Relaxed structures: amorphous Ge24Sb18Te58

A learned potential made each cell by melting and quenching, and DFT then relaxed it at 0 K.

A cell of the glass, with its volume free (Ge24Sb18Te58), relaxed in r2SCAN+rVV10:
100
Lattice="14.914 0 0 0 14.914 0 0 0 14.914" pbc="T T T"
Te 1.331 2.21 0.438
Sb 11.227 12.581 0.476
Te 10.089 9.991 0.61
Te 11.611 2.12 0.857
Te 5.727 11.973 1.348
Sb 13.241 4.375 1.422
Te 3.584 4.579 1.503
Te 2.613 8.807 1.486
Ge 3.267 13.304 1.725
Ge 5.587 2.304 1.934
Ge 12.79 8.649 1.88
Te 7.938 0.726 1.956
Sb 9.105 3.387 2.177
Te 6.492 7.932 2.297
Te 13.813 11.26 2.259
Te 10.98 5.994 2.399
Ge 5.223 5.823 3.14
Te 0.198 14.447 3.097
Te 14.718 7.223 3.205
Sb 1.811 1.826 3.275
Ge 4.796 10.192 3.315
Te 10.278 13.435 3.257
Te 4.345 0.452 3.491
Sb 12.302 1.092 3.648
Ge 0.953 9.814 3.645
Te 6.725 3.847 4.022
Te 13.953 3.523 4.052
Te 2.803 11.998 4.082
Te 10.73 9.448 4.44
Sb 12.197 11.835 4.608
Sb 3.103 5.902 4.847
Te 10.057 2.567 4.928
Sb 11.394 5.127 5.098
Te 6.634 10.928 5.316
Ge 13.227 7.777 5.538
Te 3.447 8.583 5.507
Te 8.864 6.598 5.571
Ge 0.214 13.759 5.783
Ge 6.216 8.415 6.087
Te 14.659 10.055 6.175
Te 12.815 0.235 6.522
Te 1.943 0.776 6.738
Ge 9.457 9.387 6.843
Te 4.769 5.033 6.895
Te 0.24 6.192 6.863
Te 6.21 1.298 7.122
Te 9.322 13.856 7.227
Sb 14.5 2.271 7.773
Te 8.089 5.122 7.791
Ge 1.437 8.517 7.839
Ge 10.252 11.54 8.034
Sb 6.631 13.543 7.983
Te 3.358 11.764 8.059
Te 11.467 8.011 8.152
Te 11.824 3.872 8.566
Te 12.757 12.172 8.576
Ge 3.894 6.864 8.719
Te 5.913 8.88 8.839
Sb 8.366 1.891 8.924
Sb 1.43 13.674 8.958
Te 1.514 4.326 9.48
Sb 14.019 5.897 9.541
Ge 12.723 9.761 9.604
Sb 9.516 5.877 10.202
Te 14.09 0.932 10.303
Te 0.029 8.728 10.433
Te 3.019 0.534 10.538
Te 9.05 10.983 10.466
Te 5.24 5.293 10.59
Ge 7.114 7.167 10.577
Te 7.091 14.825 10.609
Sb 3.291 10.67 10.666
Ge 12.224 2.746 10.892
Sb 7.785 3.698 11.153
Sb 9.825 13.839 11.304
Ge 11.375 10.295 11.583
Te 0.997 12.145 11.575
Sb 1.089 2.905 11.918
Te 2.829 7.854 12.112
Te 5.239 12.125 12.085
Te 10.085 1.944 12.216
Te 13.506 4.396 12.453
Te 12.424 12.45 12.581
Te 4.519 2.722 12.685
Te 7.065 8.453 12.918
Ge 2.509 14.041 12.882
Te 10.434 6.375 13.413
Te 1.791 5.593 13.453
Ge 11.403 8.795 13.562
Te 8.655 13.307 13.857
Ge 4.529 5.155 14.005
Te 0.128 0.055 14.056
Ge 7.783 0.982 14.182
Ge 4.635 8.033 14.19
Ge 4.521 10.681 14.225
Te 5.076 0.577 14.332
Te 13.843 8.441 14.313
Te 7.387 4.43 14.706
Ge 8.23 6.94 14.896
Te 1.95 11.004 14.879

A cell of the glass, with its volume free (Ge24Sb18Te58), relaxed in r2SCAN+rVV10:
100
Lattice="14.9392 0 0 0 14.9392 0 0 0 14.9392" pbc="T T T"
Te 9.738 14.912 0.056
Ge 2.93 3.222 0.42
Sb 6.647 10.285 0.434
Ge 10.176 9.326 0.785
Te 12.716 10.134 0.926
Te 6.458 1.122 1.05
Te 0.517 2.607 1.183
Te 9.192 4.007 1.294
Te 14.238 6.543 1.293
Te 1.924 9.46 1.733
Te 5.121 12.372 1.651
Te 13.121 14.318 1.803
Te 4.492 4.575 2.009
Te 9.01 11.36 1.995
Te 5.894 8.484 2.488
Sb 0.027 12.103 2.525
Te 9.54 7.451 2.558
Te 12.659 4.747 2.946
Ge 1.572 6.902 2.977
Sb 4.009 10.433 3.358
Te 2.358 13.72 3.393
Ge 8.59 0.677 3.464
Sb 5.144 2.015 3.615
Te 1.578 3.855 4.128
Ge 8.532 9.55 4.062
Te 10.454 13.883 4.291
Ge 11.725 7.321 4.425
Ge 6.704 3.985 4.689
Te 14.615 7.844 4.705
Sb 14.828 0.458 4.817
Te 6.47 14.513 4.909
Te 11.097 9.941 5.234
Te 13.687 12.833 5.324
Sb 14.06 4.681 5.432
Te 3.943 7.232 5.366
Te 8.882 2.547 5.539
Te 12.674 2.06 5.911
Ge 2.977 4.878 6.09
Sb 3.31 14.017 6.085
Te 7.916 7.519 6.463
Te 4.882 3.111 6.577
Te 11.256 5.777 6.636
Ge 9.511 13.568 6.7
Te 7.674 11.582 6.753
Te 2.496 11.326 6.886
Ge 7.879 0.528 6.981
Sb 1.359 8.137 7.044
Te 1.253 0.542 7.312
Ge 0.012 12.36 7.714
Sb 5.504 8.416 7.788
Sb 9.862 10.045 7.795
Te 13.943 9.753 7.938
Sb 7.95 5.209 8.11
Te 1.326 5.396 8.093
Te 11.237 12.505 8.381
Ge 13.209 2.682 8.56
Ge 11.591 7.418 8.845
Te 4.692 14.837 9.018
Te 5.355 5.931 9.091
Te 10.563 2.692 9.233
Ge 7.043 1.253 9.292
Ge 3.106 11.211 9.552
Te 13.526 0.254 9.715
Te 2.829 8.604 9.813
Sb 5.743 12.098 9.906
Te 9.311 6.534 10.221
Te 13.379 5.776 10.296
Te 6.983 9.393 10.517
Ge 0.014 9.463 10.458
Te 8.323 14.115 10.593
Te 0.973 11.983 10.899
Ge 2.29 3.579 11.126
Sb 11.221 0.64 11.29
Ge 10.872 4.524 11.37
Te 4.997 3.373 11.501
Te 12.17 9.685 11.596
Te 1.747 0.916 11.658
Sb 4.515 0.593 11.912
Sb 5.171 7.791 12.015
Te 8.488 3.046 12.366
Ge 13.096 7.369 12.382
Te 4.982 12.41 12.669
Te 12.837 13.155 12.665
Te 9.281 11.719 13.031
Te 12.487 2.553 13.215
Sb 9.516 8.5 13.157
Ge 7.654 13.876 13.291
Te 2.412 5.046 13.544
Te 0.442 7.963 13.495
Ge 14.219 10.67 13.546
Te 3.983 9.873 13.662
Te 11.246 6.3 13.92
Te 7.167 6.926 14.003
Ge 10.096 2.436 14.321
Ge 14.714 4.604 14.343
Sb 14.62 14.814 14.318
Sb 6.764 3.928 14.677
Ge 11.341 12.595 14.834
Te 3.876 0.811 14.937
Te 1.352 12.557 14.862

A cell of the glass, with its volume free (Ge24Sb18Te58), relaxed in r2SCAN+rVV10:
100
Lattice="14.9435 0 0 0 14.9435 0 0 0 14.9435" pbc="T T T"
Te 8.158 2.48 0.013
Te 12.382 0.583 0.181
Sb 14.644 8.469 0.203
Sb 1.293 13.084 0.308
Te 4.486 1.053 0.749
Sb 4.45 10.646 0.812
Ge 3.267 6.137 0.908
Te 10.313 6.136 1.044
Sb 7.05 14.608 1.203
Te 14.785 5.876 1.381
Sb 7.151 7.272 1.762
Te 11.659 9.582 1.998
Ge 14.36 14.718 1.967
Ge 5.807 3.262 2.051
Ge 13.294 11.691 2.06
Te 0.738 2.098 2.264
Te 9.09 10.73 2.279
Te 0.471 10.01 2.508
Te 6.146 12.14 2.513
Ge 2.889 0.818 3.05
Te 3.362 4.292 3.137
Te 4.711 8.231 3.06
Te 9.831 14.047 3.17
Te 2.319 13.202 3.338
Te 10.153 1.843 3.621
Sb 13.092 7.132 3.77
Te 6.236 1.246 4.025
Te 7.366 5.385 4.101
Te 13.352 0.107 4.434
Ge 4.844 5.998 4.437
Ge 11.927 12.762 4.424
Te 12.869 4.411 4.933
Te 0.729 7.435 5.067
Ge 3.874 1.974 5.2
Ge 0.813 14.063 5.498
Sb 8.207 2.401 5.631
Te 8.195 11.105 5.752
Te 3.956 10.855 5.989
Te 11.509 8.169 6.123
Sb 6.13 8.997 6.128
Ge 5.858 12.969 6.06
Te 14.755 11.588 6.183
Ge 0.003 5.214 6.342
Sb 10.478 5.54 6.379
Te 1.255 2.955 6.628
Te 3.867 6.757 6.695
Te 3.584 14.688 6.897
Te 11.03 13.527 7.035
Te 7.92 0.181 7.445
Te 5.381 3.494 7.544
Sb 14.193 8.637 7.783
Ge 10.044 11.007 7.751
Te 7.872 6.44 8.028
Ge 13.408 12.982 8.01
Te 11.866 2.174 8.109
Ge 6.125 11.997 8.46
Sb 2.334 11.784 8.702
Sb 5.416 0.9 8.806
Sb 2.968 4.323 8.752
Te 14.4 5.981 8.803
Te 0.11 14.833 8.848
Ge 14.346 2.475 9.01
Te 5.743 9.397 8.954
Sb 11.185 4.695 9.102
Sb 8.369 3.855 9.314
Te 1.99 8.953 9.275
Te 9.636 7.995 9.531
Te 8.495 12.252 9.719
Te 12.625 9.431 10.23
Ge 13.199 11.999 10.265
Te 4.476 12.763 10.366
Te 2.896 2.064 10.606
Sb 7.897 9.721 10.984
Te 4.25 5.981 11.186
Te 7.71 1.018 11.254
Te 0.704 12.065 11.282
Ge 0.404 9.312 11.526
Te 11.425 13.508 11.516
Te 7.923 5.093 11.777
Te 13.778 2.917 12.101
Te 11.008 3.311 12.235
Ge 1.699 6.183 12.265
Ge 4.196 3.609 12.369
Te 12.802 6.716 12.744
Ge 13.898 0.251 12.813
Ge 6.736 2.935 12.751
Te 10.289 10.138 13.124
Ge 9.761 0.987 13.191
Sb 10.072 7.225 13.387
Te 7.606 13.28 13.644
Te 1.529 0.437 13.655
Te 2.291 8.408 13.779
Te 3.721 12.476 13.821
Te 2.245 4.189 14.138
Te 6.44 9.201 14.227
Te 13.713 11.717 14.244
Ge 11.333 13.084 14.235
Sb 12.576 4.603 14.64
Ge 8.336 10.973 14.701
Te 5.747 5.593 14.904

A cell of the glass, with its volume free (Ge24Sb18Te58), relaxed in r2SCAN+rVV10:
100
Lattice="14.9717 0 0 0 14.9717 0 0 0 14.9717" pbc="T T T"
Ge 9.612 14.086 0.004
Sb 11.927 4.045 0.095
Ge 4.679 4.244 0.176
Ge 7.566 12.689 0.192
Te 13.557 0.673 0.666
Te 1.553 10.262 1.042
Sb 3.49 12.474 1.097
Sb 13.596 12.854 1.634
Ge 1.883 1.082 1.724
Te 9.882 0.923 1.828
Te 0.343 6.978 1.914
Ge 13.515 5.044 2.022
Sb 7.035 1.335 2.169
Te 8.119 4.637 2.172
Te 4.261 6.728 2.19
Ge 9.877 6.655 2.179
Te 6.323 13.525 2.377
Te 3.986 2.736 2.83
Ge 2.131 4.927 2.833
Te 8.594 8.904 2.823
Te 14.969 3.137 3.04
Te 12.727 9.897 3.04
Te 1.818 13.553 3.107
Sb 5.8 4.976 3.798
Te 11.74 5.855 3.833
Ge 12.174 13.525 3.823
Te 9.686 12.691 3.876
Te 12.557 1.08 4.402
Ge 10.411 10.164 4.516
Te 7.248 2.236 5.047
Te 5.083 10.768 4.996
Ge 9.825 3.094 5.255
Ge 3.659 7.595 5.253
Ge 13.736 10.214 5.413
Te 2.243 5.232 5.519
Te 1.33 9.728 5.501
Ge 14.709 6.448 5.679
Te 6.482 7.308 5.701
Te 4.636 0.071 5.858
Sb 3.042 12.556 5.93
Te 13.569 12.79 5.965
Te 13.378 4.108 6.317
Sb 7.502 14.565 6.438
Te 10.728 0.861 6.526
Te 10.555 7.36 6.853
Te 1.135 0.795 7.12
Ge 12.685 8.821 7.215
Sb 10.701 12.381 7.381
Ge 6.686 5.271 7.641
Sb 5.642 9.61 7.559
Te 9.259 4.163 7.747
Ge 3.558 1.241 8.037
Te 3.563 7.688 8.14
Te 7.895 11.994 8.174
Ge 11.777 5.333 8.382
Te 14.441 7.268 8.377
Sb 0.23 3.128 8.517
Sb 1.566 9.734 8.485
Te 4.001 3.73 8.576
Te 3.777 11.755 8.663
Te 7.208 1.109 8.905
Te 11.965 10.452 9.117
Ge 9.55 8.746 9.186
Te 12.713 2.277 9.478
Te 7.047 7.108 9.631
Te 0.007 12.52 9.672
Te 11.054 14.033 9.708
Te 4.924 0.019 9.999
Sb 8.542 13.412 10.724
Te 10.97 7.228 10.913
Te 1.192 1.523 11.088
Te 9.027 3.467 11.088
Te 1.578 5.773 11.104
Ge 5.169 3.303 11.326
Ge 8.713 6.034 11.348
Sb 2.192 12.797 11.407
Te 2.755 9.943 11.744
Ge 13.652 2.003 11.923
Ge 2.687 3.531 11.947
Sb 6.127 10.564 11.992
Te 9.058 10.752 11.961
Sb 13.263 12.029 11.971
Te 13.688 9.291 12.643
Te 5.066 5.76 12.687
Te 9.969 0.454 12.787
Te 13.649 4.456 12.881
Te 5.929 13.174 13.135
Ge 12.801 14.89 13.146
Te 0.381 13.203 13.523
Ge 1.1 9.232 13.669
Sb 7.659 6.204 13.796
Sb 8.616 3.455 13.916
Te 1.205 6.607 13.97
Te 6.148 2.055 14.052
Te 5.751 9.369 14.511
Te 2.166 3.431 14.551
Te 3.116 14.96 14.588
Te 10.92 6.724 14.745
Sb 8.482 10.084 14.969
Te 11.365 12.09 14.963

A cell of the glass, with its volume free (Ge24Sb18Te58), relaxed in r2SCAN+rVV10:
100
Lattice="14.9478 0 0 0 14.9478 0 0 0 14.9478" pbc="T T T"
Te 1.838 6.62 0.196
Te 7.059 1.909 0.453
Sb 9.36 9.021 0.534
Sb 11.833 3.701 0.606
Te 0.931 12.341 0.807
Sb 2.663 3.955 1.021
Ge 3.566 11.526 1.043
Te 8.34 14.424 1.225
Sb 0.733 0.179 1.255
Te 12.075 6.704 1.416
Te 7.892 6.868 1.604
Te 11.671 12.347 1.842
Te 3.358 0.855 2.103
Te 14.739 3.445 2.087
Te 8.038 10.87 2.27
Ge 10.809 0.023 2.36
Te 4.334 8.849 2.439
Ge 14.609 6.161 2.565
Te 9.956 3.459 2.781
Te 14.707 9.451 3.089
Ge 6.82 8.681 3.222
Sb 14.273 12.219 3.525
Ge 7.368 14.358 3.68
Te 5.613 12.426 3.842
Te 2.367 5.909 4.327
Te 6.105 1.533 4.362
Sb 10.1 11.156 4.581
Ge 11.685 3.455 4.706
Sb 0.667 2.123 4.757
Sb 12.922 1.069 4.902
Te 10.216 7.985 4.946
Ge 2.305 9.1 4.887
Te 6.468 5.274 5.011
Te 13.19 5.666 4.983
Te 2.008 11.964 5.108
Te 9.526 14.086 5.099
Sb 4.048 14.435 5.109
Ge 13.421 8.989 5.449
Sb 7.441 8.21 5.843
Ge 4.317 6.286 6.086
Te 12.762 11.541 6.082
Sb 0.594 4.586 6.266
Te 4.513 8.83 6.731
Te 8.221 10.885 6.746
Te 10.009 3.656 6.773
Te 0.628 8.444 7.096
Te 1.992 1.176 7.25
Sb 11.787 1.264 7.603
Ge 10.46 8.906 7.609
Ge 1.811 12.89 7.732
Te 4.601 13.051 7.711
Te 6.561 1.386 7.957
Sb 6.695 4.292 8.056
Te 3.974 4.964 8.323
Te 12.518 6.821 8.291
Te 13.593 3.289 8.512
Te 8.619 7.099 8.654
Te 13.716 14.041 8.657
Te 9.244 13.707 8.755
Te 1.651 10.357 8.987
Ge 10.513 5.175 9.141
Sb 4.212 0.292 9.558
Sb 0.342 1.274 9.568
Te 13.778 10.467 9.895
Te 6.668 10.429 10.001
Ge 8.123 1.055 10.183
Ge 13.241 7.834 10.627
Ge 8.786 11.877 10.587
Sb 11.558 13.894 10.818
Te 2.375 13.016 10.943
Te 7.35 4.039 11.012
Te 0.846 7.157 11.017
Te 10.75 10.176 10.998
Te 11.548 1.721 11.104
Ge 7.63 8.191 11.346
Te 3.125 3.41 11.379
Te 4.918 7.389 11.479
Te 6.153 14.732 11.557
Ge 4.619 11.907 12.139
Ge 5.18 4.832 12.178
Te 11.288 6.475 12.216
Ge 0.171 11.031 12.248
Te 9.102 13.32 12.783
Te 14.283 3.685 12.973
Te 13.486 13.121 13.047
Ge 9.688 1.635 13.131
Ge 0.112 6.128 13.258
Te 1.399 0.373 13.467
Ge 1.77 2.948 13.584
Te 7.32 9.908 13.695
Te 3.173 10.011 13.715
Te 9.654 4.42 13.767
Sb 11.29 11.377 13.843
Ge 13.018 7.213 14.023
Te 13.713 9.692 14.284
Ge 4.622 0.875 14.493
Sb 5.198 8.122 14.523
Te 5.245 13.16 14.559
Te 11.798 0.863 14.793
Te 5.389 4.52 14.772

A cell of the glass, with its volume free (Ge24Sb18Te58), relaxed in r2SCAN+rVV10:
100
Lattice="14.9645 0 0 0 14.9645 0 0 0 14.9645" pbc="T T T"
Te 10.112 10.598 0.095
Te 2.657 5.404 0.232
Sb 8.509 7.852 0.88
Te 1.102 1.147 1.055
Sb 0.045 6.241 1.082
Te 7.213 5.166 1.232
Sb 12.423 9.404 1.245
Te 12.344 13.973 1.172
Sb 13.237 2.513 1.288
Ge 4.427 9.474 1.492
Sb 6.02 13.032 1.457
Te 10.415 3.592 1.617
Ge 6.022 2.254 2.189
Te 11.371 7.092 2.597
Ge 9.925 1.071 2.802
Te 4.646 0.015 2.9
Te 0.973 12.636 2.927
Te 3.293 7.701 3.031
Te 14.438 4.318 3.124
Te 8.559 13.14 3.155
Te 4.913 11.236 3.314
Te 4.028 3.65 3.418
Ge 13.403 13.033 3.384
Sb 5.592 5.957 3.59
Te 7.652 8.85 3.822
Te 12.311 10.631 3.807
Te 7.887 1.982 4.363
Te 1.392 1.467 4.532
Te 12.074 1.67 4.492
Ge 9.763 7.605 4.699
Te 14.205 8.075 4.729
Sb 9.138 11.092 5.136
Ge 7.029 14.476 5.064
Sb 2.122 13.772 5.263
Te 9.528 5.109 5.361
Ge 12.858 14.36 5.44
Te 1.313 6.187 5.623
Te 0.846 10.106 5.887
Sb 3.039 8.387 6.377
Te 4.751 0.754 6.673
Te 5.286 5.482 6.69
Sb 2.615 2.658 6.768
Te 10.982 13.055 6.817
Te 10.505 8.781 6.934
Ge 14.956 14.255 6.882
Ge 8.895 14.805 6.923
Te 7.023 11.582 7.003
Ge 10.057 2.128 7.082
Te 13.717 3.862 7.222
Ge 12.063 6.24 7.267
Ge 7.824 5.492 7.364
Te 6.273 8.937 7.373
Te 3.302 11.588 7.991
Ge 0.72 5.495 8.238
Te 0.897 1.163 8.495
Te 8.124 3.244 8.747
Ge 6.17 1.39 8.795
Te 14.033 7.667 8.759
Ge 0.902 10.353 8.821
Te 14.293 12.755 8.947
Sb 8.299 7.616 9.008
Te 11.558 1.072 9.137
Te 2.765 8.008 9.278
Te 7.822 14.107 9.387
Sb 4.114 5.181 9.542
Te 10.817 5.382 9.583
Ge 4.755 9.846 9.574
Sb 12.886 3.438 9.923
Sb 9.695 11.791 9.929
Sb 1.931 13.502 10.321
Te 4.418 2.366 10.484
Te 6.219 6.572 10.878
Te 11.9 9.554 10.949
Ge 9.797 0.63 11.257
Te 1.61 4.943 11.289
Sb 13.129 6.98 11.436
Te 7.873 10.382 11.597
Te 1.083 11.136 11.713
Te 10.986 13.29 11.865
Te 0.653 0.395 12.14
Te 4.514 13.066 12.304
Ge 3.651 10.414 12.363
Sb 6.57 1.209 12.604
Te 7.996 3.744 12.643
Ge 9.99 9.291 12.699
Ge 2.456 6.999 12.85
Te 11.747 1.855 13.011
Te 0.023 8.169 13.272
Te 9.767 6.801 13.4
Sb 1.682 3.027 13.728
Ge 5.736 4.903 13.884
Te 13.778 4.482 14.182
Te 4.64 2.366 14.43
Ge 9.625 2.429 14.355
Ge 1.143 14.084 14.363
Te 6.115 8.894 14.576
Te 14 12.436 14.574
Te 8.28 0.236 14.833
Ge 3.459 12.981 14.772
Te 2.464 10.404 14.939
